Relaxed structures: Pm-3m VRh3(110) on Fm-3m Au(111)

4 cells of VRh3(110) on 11 of Au(111), with [001] along [2-31]; the film is strained by +3.4% and −3.1% in the plane and −0.1% along its normal. The learned potential PET-MAD placed the film on the substrate, for up to three pairs of terminations. DFT then relaxed up to 6 Å on each side of the interface, with the rest of the substrate held and the rest of the film rigid, and the same atoms of each slab alone.

The interface (55 Au, 60 Rh and 20 V atoms), relaxed in r2SCAN+rVV10:
135
Lattice="-1.4537 7.5535 0 -10.1757 -2.5178 0 0 0 38.4" pbc="T T F"
Au -10.174 -0.842 7.475
Au -7.267 -0.842 7.475
Au -4.36 -0.842 7.475
Au -8.721 1.676 7.475
Au -5.813 1.676 7.475
Au -2.906 1.676 7.475
Au -10.174 4.194 7.475
Au -7.267 4.194 7.475
Au -4.36 4.194 7.475
Au -1.452 4.194 7.475
Au -2.906 6.712 7.475
Au -8.722 -0.004 9.903
Au -5.814 -0.004 9.903
Au -2.907 -0.004 9.903
Au -10.176 2.514 9.903
Au -7.268 2.514 9.903
Au -4.361 2.514 9.903
Au -1.454 2.514 9.903
Au -8.722 5.032 9.903
Au -5.814 5.032 9.903
Au -2.907 5.032 9.903
Au -1.454 7.549 9.903
Au -8.722 -1.679 12.274
Au -10.176 0.839 12.274
Au -7.268 0.839 12.274
Au -4.361 0.839 12.274
Au -1.454 0.839 12.274
Au -8.722 3.357 12.274
Au -5.815 3.357 12.274
Au -2.907 3.357 12.274
Au -7.268 5.875 12.274
Au -4.361 5.875 12.274
Au -1.454 5.875 12.274
Au -4.252 -0.833 14.542
Au -8.761 1.647 14.491
Au -7.337 4.174 14.535
Au -7.272 -0.885 14.629
Au -4.379 4.145 14.616
Au -2.841 6.883 14.575
Au -5.829 1.708 14.684
Au -2.879 1.785 14.72
Au -1.387 4.238 14.692
Au -10.252 4.309 14.796
Au -10.232 -0.758 15.314
Au -5.474 -0.083 16.838
Au -8.631 3.133 16.791
Au -6.044 4.956 16.81
Au -3.012 5.24 16.76
Au -8.198 0.502 16.924
Au -2.701 0.095 17.037
Au -10.826 1.192 17.506
Au -3.245 2.717 17.527
Au -1.429 7.431 17.511
Au -6.017 2.401 17.667
Au -8.876 5.598 17.687
Rh -9.916 3.345 19.127
Rh -4.745 4.611 19.084
Rh -9.31 -0.508 19.154
Rh -4.245 0.758 19.15
V -1.577 1.407 19.221
V -6.692 0.183 19.282
V -7.379 4.018 19.271
V -2.281 5.262 19.264
Rh -10.864 1.164 20.323
Rh -8.298 1.712 20.319
Rh -6.498 6.088 20.341
Rh -5.768 2.433 20.407
Rh -3.221 2.963 20.37
Rh -9.061 5.55 20.416
Rh -3.979 6.81 20.353
Rh -1.431 7.369 20.363
Rh -6.646 0.186 21.746
Rh -1.567 1.439 21.714
Rh -7.441 3.937 21.747
V -4.873 4.566 21.738
Rh -2.347 5.196 21.748
V -9.2 -0.416 21.763
V -4.11 0.84 21.761
V -9.962 3.31 21.759
Rh -10.854 1.127 23.038
Rh -8.315 1.738 23.041
Rh -3.223 2.993 23.043
Rh -11.575 4.893 23.042
Rh -6.488 6.148 23.047
Rh -3.949 6.797 23.048
Rh -5.771 2.393 23.061
Rh -9.039 5.54 23.062
Rh -9.219 -0.451 24.386
V -6.675 0.179 24.386
Rh -4.131 0.808 24.386
V -1.587 1.438 24.386
Rh -9.945 3.326 24.386
V -7.401 3.955 24.386
Rh -4.858 4.585 24.386
V -2.314 5.215 24.386
Rh -10.854 1.123 25.718
Rh -8.31 1.752 25.718
Rh -5.766 2.382 25.718
Rh -3.222 3.011 25.718
Rh -11.581 4.9 25.718
Rh -9.037 5.529 25.718
Rh -6.493 6.159 25.718
Rh -3.949 6.788 25.718
Rh -6.675 0.179 27.011
Rh -1.587 1.438 27.011
Rh -7.402 3.956 27.011
Rh -2.314 5.215 27.011
V -9.217 -0.448 27.069
V -4.129 0.811 27.069
V -9.943 3.329 27.069
V -4.856 4.588 27.069
Rh -10.852 1.118 28.342
Rh -8.313 1.756 28.341
Rh -5.764 2.377 28.342
Rh -3.225 3.015 28.341
Rh -11.578 4.895 28.342
Rh -9.04 5.533 28.341
Rh -6.49 6.154 28.342
Rh -3.952 6.792 28.341
Rh -9.218 -0.45 29.635
Rh -4.13 0.809 29.635
Rh -9.945 3.326 29.635
Rh -4.857 4.585 29.635
V -6.671 0.185 29.761
V -1.583 1.444 29.761
V -7.398 3.961 29.761
V -2.31 5.221 29.761
Rh -8.262 1.712 30.914
Rh -5.809 2.421 30.914
Rh -3.175 2.971 30.914
Rh -0.722 3.68 30.914
Rh -8.989 5.489 30.914
Rh -6.536 6.198 30.914
Rh -3.901 6.748 30.914
Rh -1.448 7.456 30.914

The strained slab of Pm-3m VRh3(110) alone (60 Rh and 20 V atoms), relaxed in r2SCAN+rVV10:
80
Lattice="-1.4537 7.5535 0 -10.1757 -2.5178 0 0 0 25.6" pbc="T T F"
Rh -9.223 -0.448 6.93
Rh -4.135 0.811 6.93
Rh -9.95 3.329 6.93
Rh -4.862 4.588 6.93
V -6.678 0.184 7.089
V -1.59 1.443 7.089
V -7.405 3.961 7.089
V -2.317 5.22 7.089
Rh -10.871 1.126 8.048
Rh -5.783 2.385 8.048
Rh -11.598 4.903 8.048
Rh -6.51 6.162 8.048
Rh -8.304 1.754 8.05
Rh -3.216 3.013 8.05
Rh -9.031 5.531 8.05
Rh -3.943 6.79 8.05
V -9.222 -0.445 9.476
Rh -6.679 0.182 9.462
V -4.134 0.814 9.476
Rh -1.592 1.441 9.462
V -9.949 3.331 9.476
Rh -7.406 3.958 9.462
V -4.861 4.59 9.476
Rh -2.318 5.218 9.462
Rh -10.86 1.132 10.799
Rh -8.313 1.751 10.799
Rh -5.772 2.39 10.799
Rh -3.225 3.01 10.799
Rh -11.587 4.908 10.799
Rh -9.04 5.528 10.799
Rh -6.499 6.167 10.799
Rh -3.952 6.786 10.799
Rh -9.223 -0.447 12.133
V -6.679 0.183 12.133
Rh -4.135 0.812 12.133
V -1.591 1.442 12.133
Rh -9.949 3.33 12.133
V -7.405 3.959 12.133
Rh -4.862 4.589 12.133
V -2.318 5.218 12.133
Rh -10.858 1.127 13.465
Rh -8.314 1.756 13.465
Rh -5.77 2.386 13.465
Rh -3.226 3.015 13.465
Rh -11.585 4.904 13.465
Rh -9.041 5.533 13.465
Rh -6.497 6.163 13.465
Rh -3.953 6.792 13.465
V -9.22 -0.444 14.815
Rh -6.679 0.183 14.757
V -4.133 0.815 14.815
Rh -1.591 1.442 14.757
V -9.947 3.333 14.815
Rh -7.406 3.96 14.757
V -4.86 4.592 14.815
Rh -2.318 5.219 14.757
Rh -10.856 1.122 16.089
Rh -8.317 1.76 16.088
Rh -5.768 2.381 16.089
Rh -3.229 3.019 16.088
Rh -11.582 4.899 16.089
Rh -9.044 5.537 16.088
Rh -6.495 6.158 16.089
Rh -3.956 6.796 16.088
Rh -9.222 -0.447 17.382
Rh -4.134 0.812 17.382
Rh -9.949 3.33 17.382
Rh -4.861 4.589 17.382
V -6.675 0.189 17.508
V -1.588 1.448 17.508
V -7.402 3.965 17.508
V -2.314 5.224 17.508
Rh -8.266 1.716 18.66
Rh -5.813 2.425 18.661
Rh -3.179 2.975 18.66
Rh -0.726 3.684 18.661
Rh -8.993 5.493 18.66
Rh -6.54 6.202 18.661
Rh -3.905 6.752 18.66
Rh -1.452 7.46 18.661

The interface (55 Au, 60 Rh and 20 V atoms), relaxed in r2SCAN+rVV10:
135
Lattice="-1.4537 7.5535 0 -10.1757 -2.5178 0 0 0 38.4" pbc="T T F"
Au -10.174 -0.842 7.142
Au -7.267 -0.842 7.142
Au -4.36 -0.842 7.142
Au -8.721 1.676 7.142
Au -5.813 1.676 7.142
Au -2.906 1.676 7.142
Au -10.174 4.194 7.142
Au -7.267 4.194 7.142
Au -4.36 4.194 7.142
Au -1.452 4.194 7.142
Au -2.906 6.712 7.142
Au -8.722 -0.004 9.569
Au -5.814 -0.004 9.569
Au -2.907 -0.004 9.569
Au -10.176 2.514 9.569
Au -7.268 2.514 9.569
Au -4.361 2.514 9.569
Au -1.454 2.514 9.569
Au -8.722 5.032 9.569
Au -5.814 5.032 9.569
Au -2.907 5.032 9.569
Au -1.454 7.549 9.569
Au -8.722 -1.679 11.941
Au -10.176 0.839 11.941
Au -7.268 0.839 11.941
Au -4.361 0.839 11.941
Au -1.454 0.839 11.941
Au -8.722 3.357 11.941
Au -5.815 3.357 11.941
Au -2.907 3.357 11.941
Au -7.268 5.875 11.941
Au -4.361 5.875 11.941
Au -1.454 5.875 11.941
Au -7.355 -0.837 14.231
Au -8.663 1.651 14.245
Au -4.354 4.25 14.211
Au -1.417 4.178 14.201
Au -10.301 -0.845 14.267
Au -7.229 4.349 14.342
Au -2.879 6.644 14.26
Au -10.132 4.173 14.366
Au -4.29 -0.779 14.478
Au -5.803 1.634 14.479
Au -2.963 1.721 14.523
Au -9.019 -1.587 16.521
Au -6.112 -0.754 16.612
Au -1.569 0.389 16.598
Au -10.089 2.258 16.551
Au -7.485 2.748 16.576
Au -4.976 3.414 16.672
Au -2.43 4.046 16.686
Au -8.32 0.561 18.077
Au -3.258 1.793 18.143
Au -9.033 4.396 18.145
Au -4.02 5.772 18.063
Rh -5.817 1.296 18.317
Rh -0.73 2.527 18.254
Rh -6.525 5.033 18.31
Rh -1.455 6.332 18.254
V -6.55 -0.896 19.541
V -1.463 0.371 19.529
V -7.26 2.886 19.542
V -2.19 4.172 19.52
Rh -9.184 -1.562 19.603
Rh -4.121 -0.307 19.646
Rh -9.89 2.211 19.599
Rh -4.787 3.494 19.618
Rh -8.231 0.653 20.91
Rh -5.683 1.304 20.896
Rh -3.146 1.909 20.926
Rh -0.604 2.553 20.854
Rh -8.961 4.435 20.918
Rh -6.41 5.047 20.888
Rh -3.874 5.699 20.91
Rh -1.328 6.308 20.856
V -9.103 -1.521 22.171
Rh -6.576 -0.914 22.209
V -4.017 -0.261 22.191
Rh -1.485 0.344 22.202
V -9.835 2.248 22.171
Rh -7.317 2.86 22.218
V -4.743 3.506 22.191
Rh -2.221 4.12 22.203
Rh -8.204 0.661 23.534
Rh -5.663 1.295 23.531
Rh -3.112 1.921 23.537
Rh -0.573 2.553 23.517
Rh -8.931 4.446 23.536
Rh -6.388 5.069 23.529
Rh -3.839 5.701 23.533
Rh -1.298 6.326 23.518
Rh -9.109 -1.534 24.855
V -6.565 -0.905 24.855
Rh -4.021 -0.275 24.855
V -1.477 0.354 24.855
Rh -9.836 2.242 24.855
V -7.292 2.872 24.855
Rh -4.748 3.501 24.855
V -2.204 4.131 24.855
Rh -8.205 0.674 26.18
Rh -5.657 1.294 26.155
Rh -3.117 1.932 26.18
Rh -0.569 2.553 26.155
Rh -8.931 4.45 26.18
Rh -6.384 5.071 26.155
Rh -3.844 5.709 26.18
Rh -1.296 6.33 26.155
Rh -6.564 -0.904 27.457
Rh -1.477 0.355 27.457
Rh -7.291 2.873 27.457
Rh -2.203 4.132 27.457
V -9.099 -1.543 27.563
V -4.011 -0.284 27.563
V -9.826 2.234 27.563
V -4.738 3.493 27.563
Rh -5.614 1.32 28.771
Rh -0.527 2.579 28.771
Rh -6.341 5.097 28.771
Rh -1.254 6.356 28.771
Rh -8.194 0.679 28.88
Rh -3.106 1.938 28.88
Rh -8.921 4.456 28.88
Rh -3.833 5.715 28.88
V -6.601 -0.925 29.985
V -1.513 0.334 29.985
V -7.328 2.852 29.985
V -2.24 4.111 29.985
Rh -9.162 -1.539 30.123
Rh -4.074 -0.28 30.123
Rh -9.889 2.238 30.123
Rh -4.801 3.497 30.123
Rh -6.411 1.077 31.226
Rh -1.323 2.336 31.226
Rh -7.138 4.854 31.226
Rh -2.05 6.113 31.226

The strained slab of Pm-3m VRh3(110) alone (60 Rh and 20 V atoms), relaxed in r2SCAN+rVV10:
80
Lattice="-1.4537 7.5535 0 -10.1757 -2.5178 0 0 0 25.92" pbc="T T F"
Rh -6.131 1.204 6.562
Rh -1.044 2.461 6.562
Rh -8.027 4.709 6.686
Rh -2.941 5.968 6.685
Rh -9.04 -1.501 7.745
Rh -3.953 -0.243 7.745
Rh -9.801 2.252 7.715
Rh -4.713 3.511 7.715
V -6.576 -0.767 7.83
V -1.488 0.491 7.83
V -7.323 2.765 7.84
V -2.235 4.024 7.84
Rh -6.443 5.06 8.904
Rh -1.355 6.319 8.904
Rh -8.154 0.702 8.999
Rh -3.066 1.961 8.999
Rh -10.659 0.077 9.076
Rh -5.571 1.336 9.076
Rh -9.003 4.417 9.105
Rh -3.915 5.676 9.105
V -9.124 -1.577 10.313
V -4.036 -0.318 10.313
V -9.831 2.308 10.306
V -4.743 3.567 10.306
Rh -6.579 -0.916 10.365
Rh -1.491 0.343 10.365
Rh -7.282 2.884 10.379
Rh -2.194 4.142 10.379
Rh -6.361 5.09 11.639
Rh -1.273 6.349 11.639
Rh -8.222 0.659 11.676
Rh -5.684 1.284 11.706
Rh -3.134 1.918 11.676
Rh -0.596 2.543 11.706
Rh -8.907 4.456 11.71
Rh -3.819 5.715 11.71
Rh -9.11 -1.53 13.005
V -6.566 -0.901 13.005
Rh -4.022 -0.271 13.005
V -1.478 0.358 13.005
Rh -9.837 2.247 13.005
V -7.293 2.876 13.005
Rh -4.749 3.506 13.005
V -2.205 4.135 13.005
Rh -8.206 0.678 14.33
Rh -5.658 1.299 14.305
Rh -3.118 1.937 14.33
Rh -0.571 2.557 14.305
Rh -8.932 4.455 14.33
Rh -6.385 5.075 14.305
Rh -3.845 5.714 14.33
Rh -1.297 6.334 14.305
Rh -6.566 -0.9 15.607
Rh -1.478 0.359 15.607
Rh -7.292 2.877 15.607
Rh -2.204 4.136 15.607
V -9.1 -1.539 15.713
V -4.012 -0.28 15.713
V -9.827 2.238 15.713
V -4.739 3.497 15.713
Rh -5.616 1.324 16.921
Rh -0.528 2.583 16.921
Rh -6.343 5.101 16.921
Rh -1.255 6.36 16.921
Rh -8.195 0.684 17.03
Rh -3.107 1.942 17.03
Rh -8.922 4.46 17.03
Rh -3.834 5.719 17.03
V -6.602 -0.921 18.135
V -1.514 0.338 18.135
V -7.329 2.856 18.135
V -2.241 4.115 18.135
Rh -9.163 -1.535 18.273
Rh -4.075 -0.276 18.273
Rh -9.89 2.242 18.273
Rh -4.802 3.501 18.273
Rh -6.413 1.081 19.376
Rh -1.325 2.34 19.376
Rh -7.139 4.858 19.376
Rh -2.051 6.117 19.376

The interface (55 Au, 60 Rh and 20 V atoms), relaxed in r2SCAN+rVV10:
135
Lattice="-1.4537 7.5535 0 -10.1757 -2.5178 0 0 0 38.4" pbc="T T F"
Au -10.174 -0.842 7.419
Au -7.267 -0.842 7.419
Au -4.36 -0.842 7.419
Au -8.721 1.676 7.419
Au -5.813 1.676 7.419
Au -2.906 1.676 7.419
Au -10.174 4.194 7.419
Au -7.267 4.194 7.419
Au -4.36 4.194 7.419
Au -1.452 4.194 7.419
Au -2.906 6.712 7.419
Au -8.722 -0.004 9.847
Au -5.814 -0.004 9.847
Au -2.907 -0.004 9.847
Au -10.176 2.514 9.847
Au -7.268 2.514 9.847
Au -4.361 2.514 9.847
Au -1.454 2.514 9.847
Au -8.722 5.032 9.847
Au -5.814 5.032 9.847
Au -2.907 5.032 9.847
Au -1.454 7.549 9.847
Au -8.722 -1.679 12.218
Au -10.176 0.839 12.218
Au -7.268 0.839 12.218
Au -4.361 0.839 12.218
Au -1.454 0.839 12.218
Au -8.722 3.357 12.218
Au -5.815 3.357 12.218
Au -2.907 3.357 12.218
Au -7.268 5.875 12.218
Au -4.361 5.875 12.218
Au -1.454 5.875 12.218
Au -10.198 -0.862 14.431
Au -8.799 1.617 14.52
Au -5.854 1.612 14.538
Au -7.155 4.195 14.501
Au -4.297 4.355 14.513
Au -7.269 -0.847 14.641
Au -4.332 -0.725 14.636
Au -10.148 4.131 14.561
Au -2.848 1.719 14.664
Au -1.518 4.276 14.72
Au -2.93 6.775 14.945
Au -4.521 2.736 16.677
Au -9.804 -2.14 16.819
Au -10.223 0.511 16.79
Au -7.455 2.356 16.767
Au -8.425 4.861 16.794
Au -5.672 5.162 16.935
Au -4.854 0.228 17.462
Au -2.198 1.118 17.54
Au -2.921 4.931 17.463
Au -7.58 -0.218 17.636
Au -10.4 3.011 17.592
Rh -6.356 2.073 19.147
Rh -8.896 1.459 19.218
Rh -3.796 2.678 19.206
Rh -1.294 3.337 19.166
Rh -9.672 5.132 19.201
Rh -7.179 5.793 19.171
Rh -4.57 6.389 19.156
Rh -2.083 7.082 19.196
V -2.193 1.133 20.348
V -8.044 3.574 20.325
V -2.941 4.849 20.32
V -7.265 -0.103 20.385
Rh -9.837 -0.793 20.495
Rh -4.735 0.462 20.489
Rh -10.588 2.987 20.531
Rh -5.498 4.241 20.483
Rh -8.952 1.403 21.817
Rh -6.395 2.026 21.793
Rh -3.867 2.666 21.818
Rh -1.314 3.28 21.793
Rh -9.663 5.189 21.811
Rh -7.111 5.832 21.797
Rh -4.57 6.444 21.787
Rh -2.029 7.094 21.811
V -9.847 -0.796 23.043
V -4.759 0.454 23.045
V -5.478 4.258 23.043
Rh -7.304 -0.165 23.134
Rh -2.22 1.096 23.133
V -10.571 2.999 23.07
Rh -8.02 3.617 23.119
Rh -2.938 4.873 23.127
Rh -8.936 1.411 24.425
Rh -6.392 2.041 24.425
Rh -3.848 2.67 24.425
Rh -1.304 3.299 24.425
Rh -9.663 5.188 24.425
Rh -7.119 5.817 24.425
Rh -4.575 6.447 24.425
Rh -2.031 7.076 24.425
Rh -9.845 -0.792 25.756
V -7.301 -0.163 25.756
Rh -4.757 0.467 25.756
V -2.213 1.096 25.756
Rh -10.572 2.985 25.756
V -8.028 3.614 25.756
Rh -5.484 4.244 25.756
V -2.94 4.873 25.756
Rh -8.939 1.412 27.082
Rh -6.389 2.041 27.083
Rh -3.851 2.671 27.082
Rh -1.301 3.3 27.083
Rh -9.666 5.188 27.082
Rh -7.116 5.817 27.083
Rh -4.578 6.447 27.082
Rh -2.028 7.076 27.083
V -9.845 -0.792 28.413
Rh -7.301 -0.162 28.394
V -4.757 0.467 28.413
Rh -2.213 1.097 28.394
V -10.572 2.985 28.413
Rh -8.028 3.615 28.394
V -5.484 4.244 28.413
Rh -2.94 4.874 28.394
Rh -8.927 1.402 29.803
Rh -6.403 2.046 29.803
Rh -3.839 2.661 29.803
Rh -1.315 3.305 29.803
Rh -9.654 5.179 29.803
Rh -7.13 5.823 29.803
Rh -4.566 6.438 29.803
Rh -2.042 7.082 29.803
V -7.297 -0.162 30.804
V -2.209 1.097 30.804
V -8.024 3.615 30.804
V -2.936 4.874 30.804
Rh -9.844 -0.794 30.95
Rh -4.756 0.465 30.95
Rh -10.571 2.983 30.95
Rh -5.483 4.242 30.95

The strained slab of Pm-3m VRh3(110) alone (60 Rh and 20 V atoms), relaxed in r2SCAN+rVV10:
80
Lattice="-1.4537 7.5535 0 -10.1757 -2.5178 0 0 0 25.6" pbc="T T F"
Rh -8.884 1.353 6.924
Rh -6.445 2.09 6.924
Rh -3.796 2.613 6.924
Rh -1.357 3.348 6.924
Rh -9.609 5.121 6.924
Rh -7.175 5.872 6.925
Rh -4.521 6.38 6.924
Rh -2.087 7.131 6.925
V -7.297 -0.159 8.124
V -2.209 1.1 8.124
V -8.032 3.601 8.123
V -2.945 4.859 8.123
Rh -9.841 -0.797 8.21
Rh -4.753 0.462 8.21
Rh -10.575 2.98 8.211
Rh -5.487 4.239 8.211
Rh -8.941 1.412 9.507
Rh -6.388 2.029 9.506
Rh -3.853 2.671 9.507
Rh -1.3 3.288 9.507
Rh -9.668 5.187 9.507
Rh -7.116 5.809 9.507
Rh -4.58 6.445 9.507
Rh -2.028 7.068 9.507
V -9.846 -0.801 10.796
Rh -7.302 -0.168 10.835
V -4.759 0.458 10.796
Rh -2.215 1.091 10.835
V -10.571 2.983 10.797
Rh -8.027 3.609 10.835
V -5.483 4.242 10.797
Rh -2.939 4.868 10.835
Rh -8.937 1.406 12.136
Rh -6.393 2.036 12.136
Rh -3.849 2.665 12.136
Rh -1.305 3.295 12.136
Rh -9.664 5.183 12.136
Rh -7.12 5.812 12.136
Rh -4.576 6.442 12.136
Rh -2.032 7.071 12.136
Rh -9.845 -0.797 13.468
V -7.301 -0.167 13.468
Rh -4.757 0.462 13.468
V -2.213 1.091 13.468
Rh -10.572 2.98 13.468
V -8.028 3.609 13.468
Rh -5.484 4.239 13.468
V -2.94 4.868 13.468
Rh -8.94 1.407 14.793
Rh -6.389 2.036 14.794
Rh -3.852 2.666 14.793
Rh -1.301 3.295 14.794
Rh -9.666 5.184 14.793
Rh -7.116 5.812 14.794
Rh -4.579 6.442 14.793
Rh -2.028 7.071 14.794
V -9.845 -0.797 16.124
Rh -7.301 -0.166 16.105
V -4.757 0.462 16.124
Rh -2.213 1.093 16.105
V -10.572 2.98 16.124
Rh -8.028 3.61 16.105
V -5.484 4.239 16.124
Rh -2.94 4.869 16.105
Rh -8.928 1.397 17.514
Rh -6.404 2.041 17.514
Rh -3.84 2.656 17.514
Rh -1.316 3.3 17.514
Rh -9.654 5.174 17.514
Rh -7.13 5.818 17.514
Rh -4.566 6.433 17.514
Rh -2.043 7.077 17.514
V -7.297 -0.166 18.515
V -2.21 1.093 18.515
V -8.024 3.61 18.515
V -2.936 4.869 18.515
Rh -9.845 -0.799 18.661
Rh -4.757 0.46 18.661
Rh -10.572 2.978 18.661
Rh -5.484 4.237 18.661
